Relaxed structures from a DFT study of these cases:
- the reaction O-H* + HfCl4 → O-HfCl3* + HCl on TiN(111), with a full layer of O in the places of the next N, and H on one O in three
- HfCl4 adsorbed on TiN(111), with a full layer of O in the places of the next N, and H on one O in three

They can include metastable forms and reference structures, such as a clean host or a free molecule. Learned potentials proposed many of the starting structures, and made any amorphous part.

A slab (Cl4H4HfN36O24Ti48), relaxed in r2SCAN+rVV10 with the first 48 atoms held:
117
Lattice="10.3475 0 0 -5.1737 8.9612 0 0 0 30" pbc="T T F"
O 1.725 0 6
O 6.898 0 6
O -0.862 1.494 6
O 4.312 1.494 6
O 1.725 2.987 6
O 6.898 2.987 6
O -0.862 4.481 6
O 4.312 4.481 6
O -3.449 5.974 6
O 1.725 5.974 6
O -0.862 7.468 6
O 4.312 7.468 6
Ti 3.449 0 6.95
Ti 8.623 0 6.95
Ti 0.862 1.494 6.95
Ti 6.036 1.494 6.95
Ti -1.725 2.987 6.95
Ti 3.449 2.987 6.95
Ti 0.862 4.481 6.95
Ti 6.036 4.481 6.95
Ti -1.725 5.974 6.95
Ti 3.449 5.974 6.95
Ti -4.312 7.468 6.95
Ti 0.862 7.468 6.95
N 0 0 8.17
N 5.174 0 8.17
N 2.587 1.494 8.17
N 7.761 1.494 8.17
N 0 2.987 8.17
N 5.174 2.987 8.17
N -2.587 4.481 8.17
N 2.587 4.481 8.17
N 0 5.974 8.17
N 5.174 5.974 8.17
N -2.587 7.468 8.17
N 2.587 7.468 8.17
Ti 1.725 0 9.389
Ti 6.898 0 9.389
Ti -0.862 1.494 9.389
Ti 4.312 1.494 9.389
Ti 1.725 2.987 9.389
Ti 6.898 2.987 9.389
Ti -0.862 4.481 9.389
Ti 4.312 4.481 9.389
Ti -3.449 5.974 9.389
Ti 1.725 5.974 9.389
Ti -0.862 7.468 9.389
Ti 4.312 7.468 9.389
N 0.858 1.5 10.612
N 6.032 1.494 10.612
N -1.721 2.989 10.615
N 3.456 2.986 10.611
N 0.862 4.476 10.613
N 6.037 4.477 10.612
N -1.728 5.974 10.613
N 3.451 5.978 10.614
N -4.309 7.469 10.611
N 0.864 7.464 10.614
N -1.728 8.955 10.612
N 3.444 8.959 10.611
Ti 2.584 1.495 11.826
Ti 7.755 1.502 11.841
Ti 2.587 4.479 11.828
Ti 7.759 4.477 11.832
Ti -0.009 5.964 11.84
Ti 5.185 5.971 11.84
Ti 2.589 7.468 11.839
Ti -0.002 8.959 11.828
Ti 5.17 8.958 11.825
Ti -0.005 2.993 11.855
Ti 5.183 2.99 11.855
Ti -2.589 7.461 11.853
N -0.856 1.498 13.06
N 4.316 1.502 13.065
N 1.713 2.989 13.068
N 6.888 2.988 13.069
N -0.859 4.471 13.071
N 4.315 4.47 13.062
N -3.443 5.979 13.069
N 1.731 5.981 13.067
N -0.874 7.472 13.061
N 4.295 7.468 13.067
N 1.731 8.949 13.066
N -3.443 8.95 13.063
Ti 8.58 2.965 14.221
Ti 6.04 4.527 14.228
Ti -1.685 5.949 14.225
Ti 5.962 7.469 14.249
Ti 3.484 0.064 14.267
Ti 8.657 0.07 14.263
Ti 0.902 1.431 14.255
Ti 6.072 1.43 14.257
Ti 3.38 2.982 14.258
Ti 0.905 4.54 14.269
Ti 3.495 5.908 14.259
Ti 0.783 7.462 14.255
O 10.345 -0.001 15.247
O 7.75 1.489 15.243
O 0.005 5.971 15.234
O 5.174 5.97 15.242
O 0 8.959 15.249
O 2.585 1.49 15.251
O 2.59 4.48 15.25
O 0.013 2.976 15.357
O 5.166 2.981 15.357
O -2.586 7.481 15.356
O 2.585 7.466 15.384
O -2.57 4.488 15.503
H -0.118 2.871 16.332
H 5.221 3.015 16.344
H -2.731 7.42 16.332
H 2.576 7.464 16.35
Hf -2.515 4.521 17.521
Cl -1.321 2.462 17.989
Cl -3.699 6.586 17.986
Cl -0.567 5.644 18.234
Cl 5.84 3.373 18.266

A slab (Cl4H4HfN36O24Ti48), relaxed in r2SCAN+rVV10 with the first 48 atoms held:
117
Lattice="10.3475 0 0 -5.1737 8.9612 0 0 0 30" pbc="T T F"
O 1.725 0 6
O 6.898 0 6
O -0.862 1.494 6
O 4.312 1.494 6
O 1.725 2.987 6
O 6.898 2.987 6
O -0.862 4.481 6
O 4.312 4.481 6
O -3.449 5.974 6
O 1.725 5.974 6
O -0.862 7.468 6
O 4.312 7.468 6
Ti 3.449 0 6.95
Ti 8.623 0 6.95
Ti 0.862 1.494 6.95
Ti 6.036 1.494 6.95
Ti -1.725 2.987 6.95
Ti 3.449 2.987 6.95
Ti 0.862 4.481 6.95
Ti 6.036 4.481 6.95
Ti -1.725 5.974 6.95
Ti 3.449 5.974 6.95
Ti -4.312 7.468 6.95
Ti 0.862 7.468 6.95
N 0 0 8.17
N 5.174 0 8.17
N 2.587 1.494 8.17
N 7.761 1.494 8.17
N 0 2.987 8.17
N 5.174 2.987 8.17
N -2.587 4.481 8.17
N 2.587 4.481 8.17
N 0 5.974 8.17
N 5.174 5.974 8.17
N -2.587 7.468 8.17
N 2.587 7.468 8.17
Ti 1.725 0 9.389
Ti 6.898 0 9.389
Ti -0.862 1.494 9.389
Ti 4.312 1.494 9.389
Ti 1.725 2.987 9.389
Ti 6.898 2.987 9.389
Ti -0.862 4.481 9.389
Ti 4.312 4.481 9.389
Ti -3.449 5.974 9.389
Ti 1.725 5.974 9.389
Ti -0.862 7.468 9.389
Ti 4.312 7.468 9.389
N 3.448 0 10.609
N 0.86 1.497 10.612
N 6.036 1.503 10.619
N -1.719 2.988 10.615
N 3.452 2.984 10.617
N 0.864 4.47 10.619
N 6.033 4.477 10.611
N -1.725 5.974 10.608
N 3.444 5.975 10.612
N -4.311 7.466 10.607
N 0.865 7.468 10.611
N 3.445 8.959 10.61
Ti 5.174 0.008 11.823
Ti 10.345 0.002 11.823
Ti 2.582 1.49 11.844
Ti 7.774 1.488 11.839
Ti 2.601 4.486 11.847
Ti 7.756 4.478 11.837
Ti 0.001 5.965 11.819
Ti 5.168 5.968 11.827
Ti -2.591 7.469 11.84
Ti 2.585 7.467 11.842
Ti 0 2.973 11.862
Ti 5.17 3.002 11.861
N 1.742 0.005 13.046
N -3.436 5.966 13.04
N 4.29 7.463 13.047
N -0.854 1.499 13.08
N 4.316 1.508 13.074
N 1.709 2.978 13.082
N 6.882 2.994 13.08
N -0.855 4.459 13.068
N 4.317 4.476 13.088
N 1.726 5.977 13.066
N -0.872 7.469 13.054
N 1.722 8.956 13.06
Ti 6.016 7.468 14.137
Ti 8.636 0.05 14.231
Ti -1.688 5.911 14.238
Ti 0.792 7.457 14.25
Ti 3.488 0.063 14.272
Ti 0.881 1.406 14.269
Ti 6.069 1.433 14.265
Ti 3.365 2.982 14.272
Ti 8.537 2.99 14.275
Ti 0.893 4.538 14.269
Ti 6.057 4.568 14.271
Ti 3.466 5.916 14.263
O 7.757 1.491 15.241
O -2.585 4.491 15.242
O -0.011 5.973 15.241
O 0.002 8.956 15.246
O 2.588 1.479 15.251
O 2.58 4.478 15.251
O -2.568 7.471 15.317
O 2.548 7.465 15.342
O -0.002 2.961 15.4
O 5.17 3.009 15.399
O 5.179 6.125 15.373
O 5.146 8.803 15.37
H -2.557 7.256 16.302
H 2.501 7.694 16.324
H 0.024 2.901 16.367
H 5.153 3.057 16.367
Hf 5.141 7.493 17.2
Cl -3.155 6.331 17.884
Cl 3.089 8.662 17.882
Cl 1.083 0.431 18.134
Cl 4.015 5.594 18.124

A slab (Cl4H4HfN36O24Ti48), relaxed in r2SCAN+rVV10 with the first 48 atoms held:
117
Lattice="10.3475 0 0 -5.1737 8.9612 0 0 0 30" pbc="T T F"
O 1.725 0 6
O 6.898 0 6
O -0.862 1.494 6
O 4.312 1.494 6
O 1.725 2.987 6
O 6.898 2.987 6
O -0.862 4.481 6
O 4.312 4.481 6
O -3.449 5.974 6
O 1.725 5.974 6
O -0.862 7.468 6
O 4.312 7.468 6
Ti 3.449 0 6.95
Ti 8.623 0 6.95
Ti 0.862 1.494 6.95
Ti 6.036 1.494 6.95
Ti -1.725 2.987 6.95
Ti 3.449 2.987 6.95
Ti 0.862 4.481 6.95
Ti 6.036 4.481 6.95
Ti -1.725 5.974 6.95
Ti 3.449 5.974 6.95
Ti -4.312 7.468 6.95
Ti 0.862 7.468 6.95
N 0 0 8.17
N 5.174 0 8.17
N 2.587 1.494 8.17
N 7.761 1.494 8.17
N 0 2.987 8.17
N 5.174 2.987 8.17
N -2.587 4.481 8.17
N 2.587 4.481 8.17
N 0 5.974 8.17
N 5.174 5.974 8.17
N -2.587 7.468 8.17
N 2.587 7.468 8.17
Ti 1.725 0 9.389
Ti 6.898 0 9.389
Ti -0.862 1.494 9.389
Ti 4.312 1.494 9.389
Ti 1.725 2.987 9.389
Ti 6.898 2.987 9.389
Ti -0.862 4.481 9.389
Ti 4.312 4.481 9.389
Ti -3.449 5.974 9.389
Ti 1.725 5.974 9.389
Ti -0.862 7.468 9.389
Ti 4.312 7.468 9.389
N 0.857 1.492 10.614
N 6.034 1.502 10.61
N -1.723 2.992 10.613
N 3.454 2.987 10.611
N 0.865 4.476 10.613
N 6.032 4.481 10.615
N -1.727 5.977 10.61
N 3.451 5.976 10.616
N 0.871 7.465 10.611
N 6.037 7.463 10.615
N -1.731 8.954 10.61
N 3.447 8.957 10.61
Ti 2.585 1.498 11.819
Ti 7.765 1.49 11.819
Ti 0 2.987 11.843
Ti 2.598 4.48 11.842
Ti 7.753 4.488 11.841
Ti -0.006 5.97 11.818
Ti 5.172 5.973 11.841
Ti 5.169 8.949 11.841
Ti -0.001 8.96 11.815
Ti 5.173 2.998 11.861
Ti -2.595 7.462 11.859
Ti 2.597 7.463 11.859
N -0.86 1.506 13.066
N 4.313 1.503 13.055
N 1.711 2.982 13.066
N 6.887 2.991 13.063
N -0.852 4.47 13.067
N 4.319 4.472 13.078
N -3.447 5.983 13.077
N 1.733 5.979 13.063
N -0.873 7.464 13.055
N 4.3 7.464 13.077
N -3.448 8.948 13.063
N 1.732 8.952 13.055
Ti 3.49 0.064 14.239
Ti 6.071 1.423 14.236
Ti 0.784 7.47 14.237
Ti 8.659 0.072 14.255
Ti 0.897 1.413 14.253
Ti 3.366 2.981 14.254
Ti 8.536 2.995 14.254
Ti 0.912 4.549 14.255
Ti 6.062 4.539 14.255
Ti -1.679 5.905 14.254
Ti 3.488 5.918 14.253
Ti 5.969 7.46 14.253
O -0.001 8.958 15.24
O 10.332 0.004 15.256
O 2.583 1.481 15.251
O 7.753 1.498 15.251
O 5.162 2.957 15.323
O -2.576 4.488 15.256
O 2.587 4.464 15.257
O 0.009 5.974 15.251
O -2.558 7.471 15.323
O 2.567 7.49 15.322
O -0.001 2.985 15.377
O 5.173 5.973 15.553
H -0.002 2.983 16.342
H 5.292 3.011 16.295
H 2.548 7.35 16.293
H -2.674 7.556 16.295
Hf 5.17 5.974 17.813
Cl 6.147 3.817 17.926
Cl 2.814 6.212 17.925
Cl -3.796 7.898 17.925
Cl 5.171 5.974 20.162

A slab (Cl4H4HfN36O24Ti48), relaxed in r2SCAN+rVV10 with the first 48 atoms held:
117
Lattice="10.3475 0 0 -5.1737 8.9612 0 0 0 30" pbc="T T F"
O 1.725 0 6
O 6.898 0 6
O -0.862 1.494 6
O 4.312 1.494 6
O 1.725 2.987 6
O 6.898 2.987 6
O -0.862 4.481 6
O 4.312 4.481 6
O -3.449 5.974 6
O 1.725 5.974 6
O -0.862 7.468 6
O 4.312 7.468 6
Ti 3.449 0 6.95
Ti 8.623 0 6.95
Ti 0.862 1.494 6.95
Ti 6.036 1.494 6.95
Ti -1.725 2.987 6.95
Ti 3.449 2.987 6.95
Ti 0.862 4.481 6.95
Ti 6.036 4.481 6.95
Ti -1.725 5.974 6.95
Ti 3.449 5.974 6.95
Ti -4.312 7.468 6.95
Ti 0.862 7.468 6.95
N 0 0 8.17
N 5.174 0 8.17
N 2.587 1.494 8.17
N 7.761 1.494 8.17
N 0 2.987 8.17
N 5.174 2.987 8.17
N -2.587 4.481 8.17
N 2.587 4.481 8.17
N 0 5.974 8.17
N 5.174 5.974 8.17
N -2.587 7.468 8.17
N 2.587 7.468 8.17
Ti 1.725 0 9.389
Ti 6.898 0 9.389
Ti -0.862 1.494 9.389
Ti 4.312 1.494 9.389
Ti 1.725 2.987 9.389
Ti 6.898 2.987 9.389
Ti -0.862 4.481 9.389
Ti 4.312 4.481 9.389
Ti -3.449 5.974 9.389
Ti 1.725 5.974 9.389
Ti -0.862 7.468 9.389
Ti 4.312 7.468 9.389
N 0.857 1.492 10.614
N 6.034 1.502 10.611
N -1.723 2.992 10.614
N 3.454 2.987 10.611
N 0.866 4.476 10.613
N 6.032 4.481 10.615
N -1.727 5.978 10.61
N 3.451 5.977 10.615
N 0.871 7.465 10.611
N 6.037 7.463 10.615
N -1.731 8.954 10.61
N 3.447 8.956 10.61
Ti 2.585 1.499 11.819
Ti 7.765 1.49 11.818
Ti 0.001 2.987 11.843
Ti 2.598 4.48 11.842
Ti 7.753 4.488 11.841
Ti -0.006 5.97 11.818
Ti 5.173 5.973 11.841
Ti 5.169 8.949 11.841
Ti -0.001 8.959 11.815
Ti 5.173 2.997 11.86
Ti -2.595 7.462 11.859
Ti 2.597 7.463 11.859
N -0.86 1.506 13.066
N 4.313 1.502 13.055
N 1.71 2.982 13.066
N 6.888 2.99 13.062
N -0.852 4.469 13.067
N 4.319 4.472 13.077
N -3.447 5.983 13.077
N 1.733 5.979 13.062
N -0.874 7.464 13.055
N 4.301 7.464 13.078
N -3.448 8.949 13.063
N 1.732 8.952 13.055
Ti 3.491 0.064 14.24
Ti 6.071 1.424 14.237
Ti 0.784 7.47 14.237
Ti 8.658 0.072 14.256
Ti 0.897 1.414 14.253
Ti 3.367 2.981 14.255
Ti 8.536 2.995 14.254
Ti 0.913 4.548 14.255
Ti 6.062 4.539 14.254
Ti -1.679 5.905 14.255
Ti 3.488 5.919 14.253
Ti 5.97 7.46 14.253
O -0.001 8.959 15.24
O 10.332 0.004 15.256
O 2.583 1.481 15.251
O 7.753 1.498 15.251
O 5.162 2.956 15.323
O -2.576 4.488 15.256
O 2.587 4.464 15.257
O 0.009 5.974 15.251
O -2.557 7.471 15.323
O 2.567 7.489 15.322
O -0.001 2.985 15.377
O 5.173 5.972 15.552
H -0.002 2.984 16.342
H 5.294 3.012 16.295
H 2.549 7.345 16.294
H -2.673 7.556 16.295
Hf 5.173 5.972 17.812
Cl 6.144 3.812 17.927
Cl 2.816 6.211 17.925
Cl -3.789 7.892 17.926
Cl 5.172 5.97 20.162

A slab (H4N36O24Ti48), relaxed in r2SCAN+rVV10 with the first 48 atoms held:
112
Lattice="10.3475 0 0 -5.1737 8.9612 0 0 0 30" pbc="T T F"
O 1.725 0 6
O 6.898 0 6
O -0.862 1.494 6
O 4.312 1.494 6
O 1.725 2.987 6
O 6.898 2.987 6
O -0.862 4.481 6
O 4.312 4.481 6
O -3.449 5.974 6
O 1.725 5.974 6
O -0.862 7.468 6
O 4.312 7.468 6
Ti 3.449 0 6.95
Ti 8.623 0 6.95
Ti 0.862 1.494 6.95
Ti 6.036 1.494 6.95
Ti -1.725 2.987 6.95
Ti 3.449 2.987 6.95
Ti 0.862 4.481 6.95
Ti 6.036 4.481 6.95
Ti -1.725 5.974 6.95
Ti 3.449 5.974 6.95
Ti -4.312 7.468 6.95
Ti 0.862 7.468 6.95
N 0 0 8.17
N 5.174 0 8.17
N 2.587 1.494 8.17
N 7.761 1.494 8.17
N 0 2.987 8.17
N 5.174 2.987 8.17
N -2.587 4.481 8.17
N 2.587 4.481 8.17
N 0 5.974 8.17
N 5.174 5.974 8.17
N -2.587 7.468 8.17
N 2.587 7.468 8.17
Ti 1.725 0 9.389
Ti 6.898 0 9.389
Ti -0.862 1.494 9.389
Ti 4.312 1.494 9.389
Ti 1.725 2.987 9.389
Ti 6.898 2.987 9.389
Ti -0.862 4.481 9.389
Ti 4.312 4.481 9.389
Ti -3.449 5.974 9.389
Ti 1.725 5.974 9.389
Ti -0.862 7.468 9.389
Ti 4.312 7.468 9.389
N 0.862 1.489 10.613
N 6.036 1.501 10.613
N -1.722 2.989 10.615
N 3.457 2.986 10.613
N 0.859 4.473 10.611
N 6.035 4.484 10.611
N -1.726 5.977 10.61
N 3.444 5.974 10.612
N -4.311 7.47 10.613
N 0.862 7.467 10.613
N -1.721 8.959 10.611
N 3.446 8.957 10.613
Ti 5.185 0.01 11.831
Ti 10.335 0.004 11.833
Ti 2.587 1.495 11.83
Ti 7.767 1.49 11.847
Ti 0.007 2.967 11.845
Ti 5.182 2.999 11.837
Ti -2.589 4.483 11.84
Ti 2.581 4.472 11.844
Ti 0.005 5.964 11.821
Ti 5.164 5.984 11.838
Ti -2.589 7.473 11.848
Ti 2.584 7.47 11.85
N -0.859 1.502 13.073
N 4.305 1.488 13.075
N 1.714 2.997 13.053
N 6.88 2.98 13.069
N -0.864 4.484 13.071
N 4.319 4.465 13.067
N -3.432 5.967 13.052
N 1.735 5.987 13.063
N -0.877 7.465 13.061
N 4.313 7.471 13.08
N 1.722 8.949 13.056
N -3.446 8.959 13.065
Ti 8.594 0.054 14.207
Ti 6.074 1.422 14.25
Ti 0.929 1.491 14.197
Ti 3.37 2.98 14.247
Ti 8.543 2.982 14.244
Ti 0.892 4.556 14.238
Ti 3.491 5.901 14.248
Ti 6.061 7.39 14.241
Ti 0.781 7.46 14.233
Ti 3.449 0.005 14.336
Ti 6.071 4.542 14.252
Ti -1.729 5.965 14.331
O 5.167 0 15.263
O 2.587 1.486 15.276
O 7.762 1.491 15.276
O -2.582 4.476 15.267
O 2.581 4.478 15.262
O -0.005 5.969 15.264
O 5.166 5.975 15.271
O -2.588 7.474 15.255
O 0.002 2.993 15.383
O 5.172 2.983 15.382
O 2.575 7.461 15.385
O -5.162 8.956 15.389
H 5.169 2.98 16.344
H 0.014 3.065 16.343
H 2.506 7.443 16.345
H -5.088 8.935 16.348

A slab (Cl3H3HfN36O24Ti48), relaxed in r2SCAN+rVV10 with the first 48 atoms held:
115
Lattice="10.3475 0 0 -5.1737 8.9612 0 0 0 30" pbc="T T F"
O 1.725 0 6
O 6.898 0 6
O -0.862 1.494 6
O 4.312 1.494 6
O 1.725 2.987 6
O 6.898 2.987 6
O -0.862 4.481 6
O 4.312 4.481 6
O -3.449 5.974 6
O 1.725 5.974 6
O -0.862 7.468 6
O 4.312 7.468 6
Ti 3.449 0 6.95
Ti 8.623 0 6.95
Ti 0.862 1.494 6.95
Ti 6.036 1.494 6.95
Ti -1.725 2.987 6.95
Ti 3.449 2.987 6.95
Ti 0.862 4.481 6.95
Ti 6.036 4.481 6.95
Ti -1.725 5.974 6.95
Ti 3.449 5.974 6.95
Ti -4.312 7.468 6.95
Ti 0.862 7.468 6.95
N 0 0 8.17
N 5.174 0 8.17
N 2.587 1.494 8.17
N 7.761 1.494 8.17
N 0 2.987 8.17
N 5.174 2.987 8.17
N -2.587 4.481 8.17
N 2.587 4.481 8.17
N 0 5.974 8.17
N 5.174 5.974 8.17
N -2.587 7.468 8.17
N 2.587 7.468 8.17
Ti 1.725 0 9.389
Ti 6.898 0 9.389
Ti -0.862 1.494 9.389
Ti 4.312 1.494 9.389
Ti 1.725 2.987 9.389
Ti 6.898 2.987 9.389
Ti -0.862 4.481 9.389
Ti 4.312 4.481 9.389
Ti -3.449 5.974 9.389
Ti 1.725 5.974 9.389
Ti -0.862 7.468 9.389
Ti 4.312 7.468 9.389
N 3.452 -0.001 10.613
N 8.621 0.002 10.617
N 0.859 1.498 10.617
N 6.037 1.489 10.617
N -1.718 2.988 10.613
N 3.454 2.981 10.615
N 0.865 4.479 10.615
N 6.034 4.475 10.607
N -1.725 5.978 10.609
N 3.443 5.973 10.61
N 0.865 7.466 10.614
N 6.03 7.473 10.605
Ti 5.188 2.994 11.838
Ti 2.6 4.465 11.841
Ti 7.761 4.474 11.827
Ti -0.016 5.966 11.826
Ti 5.171 5.974 11.807
Ti -2.606 7.478 11.82
Ti -5.166 8.958 11.835
Ti 0 8.955 11.847
Ti 2.581 1.489 11.855
Ti 7.768 1.505 11.854
Ti 0.002 2.989 11.857
Ti 2.596 7.466 11.853
N -3.437 5.973 13.02
N 1.742 0.002 13.059
N 4.303 1.489 13.084
N 9.48 1.499 13.09
N 1.715 2.995 13.066
N 6.885 2.97 13.054
N -0.855 4.463 13.069
N 4.299 4.485 13.061
N 1.739 5.987 13.071
N -0.853 7.476 13.061
N 4.305 7.466 13.062
N 1.715 8.947 13.068
Ti 0.908 1.486 14.22
Ti 6.038 4.493 14.154
Ti -1.662 5.974 14.2
Ti 6.036 7.451 14.152
Ti 8.553 0.033 14.274
Ti 6.052 1.43 14.271
Ti 3.372 2.959 14.274
Ti 8.534 3.019 14.262
Ti 0.917 4.548 14.252
Ti 3.487 5.967 14.327
Ti -1.74 8.942 14.319
Ti 0.887 7.472 14.358
O 0.004 5.976 15.229
O 2.579 1.474 15.266
O 7.755 1.515 15.262
O 5.169 2.987 15.348
O 2.611 4.48 15.252
O 2.612 7.46 15.251
O -0.013 8.938 15.255
O -0.007 3.01 15.392
O 7.692 4.587 15.369
O 5.289 5.975 15.356
O -2.652 7.35 15.371
O 5.173 8.952 15.355
H 5.248 3.156 16.319
H 5.278 8.766 16.321
H -0.001 3.053 16.357
Hf -3.41 5.968 16.867
Cl 5.776 4.195 18.014
Cl -4.479 7.797 18.021
Cl -1.437 5.872 18.116
